Relaxed structures from a DFT study of BHBr adsorbed on W(110)

They can include metastable forms and reference structures, such as a clean host or a free molecule. Learned potentials proposed many of the starting structures, and made any amorphous part.

A slab (BBrHW64), relaxed in rev-vdW-DF2 with the first 32 atoms held:
67
Lattice="10.9878 0 0 -3.6626 10.3594 0 0 0 22.5" pbc="T T F"
W 0 0 6
W 2.747 0 6
W 5.494 0 6
W 8.241 0 6
W -0.916 2.59 6
W 1.831 2.59 6
W 4.578 2.59 6
W 7.325 2.59 6
W -1.831 5.18 6
W 0.916 5.18 6
W 3.663 5.18 6
W 6.41 5.18 6
W -2.747 7.769 6
W 0 7.769 6
W 2.747 7.769 6
W 5.494 7.769 6
W 0.916 1.295 8.243
W 3.663 1.295 8.243
W 6.41 1.295 8.243
W 9.156 1.295 8.243
W 0 3.885 8.243
W 2.747 3.885 8.243
W 5.494 3.885 8.243
W 8.241 3.885 8.243
W -0.916 6.475 8.243
W 1.831 6.475 8.243
W 4.578 6.475 8.243
W 7.325 6.475 8.243
W -1.831 9.064 8.243
W 0.916 9.064 8.243
W 3.663 9.064 8.243
W 6.41 9.064 8.243
W 2.752 0.007 10.486
W 5.5 -0.001 10.491
W -0.914 2.59 10.486
W 1.829 2.596 10.491
W 4.577 2.588 10.496
W 7.33 2.584 10.491
W 0.909 5.187 10.489
W 3.656 5.182 10.491
W 6.4 5.167 10.468
W 9.151 5.183 10.495
W -2.744 7.773 10.483
W -0.007 7.776 10.499
W 2.747 7.771 10.486
W 5.499 7.765 10.494
W -3.654 10.355 10.499
W 4.588 10.355 10.489
W 0.912 1.327 12.649
W 5.489 3.878 12.649
W 8.246 3.866 12.647
W 4.56 6.474 12.646
W 0.947 9.071 12.649
W 3.673 1.309 12.651
W 6.419 1.293 12.659
W 9.169 1.281 12.659
W -0.011 3.904 12.658
W 2.742 3.893 12.658
W -0.914 6.483 12.674
W 1.814 6.482 12.659
W 7.311 6.452 12.693
W -1.797 9.114 12.722
W 3.685 9.06 12.658
W 6.418 9.068 12.674
B 8.21 7.717 14.184
H 7.509 6.739 14.62
Br -1.971 8.85 15.605

A slab (BBrHW64), relaxed in rev-vdW-DF2 with the first 32 atoms held:
67
Lattice="10.9878 0 0 -3.6626 10.3594 0 0 0 22.5" pbc="T T F"
W 0 0 6
W 2.747 0 6
W 5.494 0 6
W 8.241 0 6
W -0.916 2.59 6
W 1.831 2.59 6
W 4.578 2.59 6
W 7.325 2.59 6
W -1.831 5.18 6
W 0.916 5.18 6
W 3.663 5.18 6
W 6.41 5.18 6
W -2.747 7.769 6
W 0 7.769 6
W 2.747 7.769 6
W 5.494 7.769 6
W 0.916 1.295 8.243
W 3.663 1.295 8.243
W 6.41 1.295 8.243
W 9.156 1.295 8.243
W 0 3.885 8.243
W 2.747 3.885 8.243
W 5.494 3.885 8.243
W 8.241 3.885 8.243
W -0.916 6.475 8.243
W 1.831 6.475 8.243
W 4.578 6.475 8.243
W 7.325 6.475 8.243
W -1.831 9.064 8.243
W 0.916 9.064 8.243
W 3.663 9.064 8.243
W 6.41 9.064 8.243
W 2.742 0.004 10.495
W -0.91 2.586 10.495
W 1.841 2.603 10.468
W 4.585 2.587 10.491
W 7.333 2.582 10.489
W 0.911 5.185 10.491
W 3.664 5.181 10.496
W 6.412 5.174 10.491
W 9.155 5.18 10.486
W -0.01 7.774 10.489
W 2.741 7.77 10.491
W 5.489 7.762 10.486
W 8.233 7.774 10.499
W 1.832 10.358 10.486
W 4.585 10.353 10.499
W 7.323 10.356 10.483
W 3.682 1.296 12.647
W -0.005 3.903 12.646
W 2.752 3.892 12.649
W 7.329 6.443 12.649
W 3.631 9.057 12.649
W 0.931 1.317 12.693
W 6.427 1.288 12.659
W 9.155 1.286 12.675
W 5.499 3.876 12.659
W 8.252 3.865 12.658
W -0.929 6.489 12.659
W 1.822 6.476 12.659
W 4.568 6.46 12.652
W 6.374 9.015 12.721
W -1.84 9.061 12.674
W 0.893 9.069 12.658
B 0.033 0.052 14.183
H 0.728 1.036 14.619
Br 6.553 9.279 15.607

A slab (BBrHW64), relaxed in rev-vdW-DF2 with the first 32 atoms held:
67
Lattice="10.9878 0 0 -3.6626 10.3594 0 0 0 22.5" pbc="T T F"
W 0 0 6
W 2.747 0 6
W 5.494 0 6
W 8.241 0 6
W -0.916 2.59 6
W 1.831 2.59 6
W 4.578 2.59 6
W 7.325 2.59 6
W -1.831 5.18 6
W 0.916 5.18 6
W 3.663 5.18 6
W 6.41 5.18 6
W -2.747 7.769 6
W 0 7.769 6
W 2.747 7.769 6
W 5.494 7.769 6
W 0.916 1.295 8.243
W 3.663 1.295 8.243
W 6.41 1.295 8.243
W 9.156 1.295 8.243
W 0 3.885 8.243
W 2.747 3.885 8.243
W 5.494 3.885 8.243
W 8.241 3.885 8.243
W -0.916 6.475 8.243
W 1.831 6.475 8.243
W 4.578 6.475 8.243
W 7.325 6.475 8.243
W -1.831 9.064 8.243
W 0.916 9.064 8.243
W 3.663 9.064 8.243
W 6.41 9.064 8.243
W 0.002 0.004 10.494
W 5.497 0.002 10.489
W 8.238 0.007 10.487
W 1.813 2.575 10.458
W 4.569 2.595 10.491
W 7.314 2.601 10.496
W 10.063 2.593 10.487
W -1.828 5.179 10.488
W 0.92 5.178 10.492
W 3.673 5.178 10.486
W 6.407 5.19 10.498
W -2.743 7.768 10.494
W 0.011 7.764 10.497
W 2.753 7.766 10.503
W 5.505 7.79 10.463
W -0.912 10.354 10.491
W 0.909 1.291 12.639
W 3.661 1.277 12.645
W 7.339 6.484 12.649
W 6.401 9.058 12.649
W 6.404 1.299 12.657
W 9.15 1.296 12.657
W -0.016 3.888 12.65
W 2.726 3.859 12.654
W 5.514 3.89 12.736
W 8.257 3.889 12.653
W -0.888 6.478 12.661
W 1.845 6.505 12.698
W 4.591 6.535 12.677
W -1.832 9.064 12.664
W 0.923 9.062 12.664
W 3.656 9.089 12.667
B 3.914 4.97 14.15
H 2.839 4.347 14.522
Br 5.344 4.359 15.49

A slab (BBrHW64), relaxed in rev-vdW-DF2 with the first 32 atoms held:
67
Lattice="10.9878 0 0 -3.6626 10.3594 0 0 0 22.5" pbc="T T F"
W 0 0 6
W 2.747 0 6
W 5.494 0 6
W 8.241 0 6
W -0.916 2.59 6
W 1.831 2.59 6
W 4.578 2.59 6
W 7.325 2.59 6
W -1.831 5.18 6
W 0.916 5.18 6
W 3.663 5.18 6
W 6.41 5.18 6
W -2.747 7.769 6
W 0 7.769 6
W 2.747 7.769 6
W 5.494 7.769 6
W 0.916 1.295 8.243
W 3.663 1.295 8.243
W 6.41 1.295 8.243
W 9.156 1.295 8.243
W 0 3.885 8.243
W 2.747 3.885 8.243
W 5.494 3.885 8.243
W 8.241 3.885 8.243
W -0.916 6.475 8.243
W 1.831 6.475 8.243
W 4.578 6.475 8.243
W 7.325 6.475 8.243
W -1.831 9.064 8.243
W 0.916 9.064 8.243
W 3.663 9.064 8.243
W 6.41 9.064 8.243
W 5.503 0.007 10.476
W -0.911 2.585 10.488
W 1.829 2.591 10.486
W 4.576 2.594 10.489
W 7.32 2.582 10.495
W 0.91 5.184 10.499
W 3.655 5.185 10.491
W 6.408 5.183 10.493
W 9.15 5.151 10.457
W -0.007 7.777 10.493
W 2.738 7.771 10.495
W 5.492 7.771 10.483
W 8.239 7.76 10.496
W -3.654 10.352 10.494
W -0.905 10.357 10.494
W 4.585 10.357 10.487
W 3.664 1.317 12.644
W 6.419 1.302 12.644
W 8.247 3.893 12.645
W 3.697 9.071 12.64
W 0.914 1.301 12.666
W 9.163 1.302 12.658
W 0.002 3.868 12.667
W 2.744 3.888 12.657
W 5.497 3.886 12.661
W -0.933 6.421 12.657
W 1.848 6.45 12.683
W 4.572 6.48 12.656
W 7.304 6.477 12.654
W -1.876 9.107 12.734
W 0.932 9.093 12.688
W 6.404 9.065 12.668
B -0.571 7.997 14.161
H -1.511 8.778 14.608
Br 1.075 8.32 15.322
